Relaxed crystal structures

Cd(HF2)2 (Fddd), relaxed in r2SCAN+rVV10:
{"group": "Fddd", "origin": 2, "cell": {"a": 5.497, "b": 9.981, "c": 10.251}, "sites": [["Cd", "8a", 0.125, 0.125, 0.125], ["H", "16g", 0.125, 0.125, 0.5053], ["F", "32h", 0.0346, 0.3028, 0.9917]]}

LiCdAsO4 (Cmcm), relaxed in r2SCAN+rVV10:
{"group": "Cmcm", "cell": {"a": 5.912, "b": 8.879, "c": 6.402}, "sites": [["Li", "4c", 0, 0.3413, 0.25], ["Cd", "4a", 0, 0, 0], ["As", "4c", 0, 0.6437, 0.25], ["O", "8f", 0, 0.2534, 0.5306], ["O", "8g", 0.2222, 0.5195, 0.25]]}

LiCdAsO4 (Pnma), relaxed in r2SCAN+rVV10:
{"group": "Pnma", "cell": {"a": 10.99, "b": 6.325, "c": 4.944}, "sites": [["Li", "4a", 0, 0, 0], ["Cd", "4c", 0.2776, 0.25, 0.9709], ["As", "4c", 0.0849, 0.25, 0.4117], ["O", "4c", 0.0873, 0.25, 0.7502], ["O", "4c", 0.4456, 0.25, 0.2342], ["O", "8d", 0.1563, 0.04, 0.263]]}

CuCdVO4 (Cmcm), relaxed in r2SCAN+rVV10:
{"group": "Cmcm", "cell": {"a": 5.949, "b": 8.929, "c": 6.487}, "sites": [["Cu", "4c", 0, 0.3082, 0.25], ["Cd", "4a", 0, 0, 0], ["V", "4c", 0, 0.634, 0.25], ["O", "8f", 0, 0.2585, 0.532], ["O", "8g", 0.2336, 0.5156, 0.25]]}
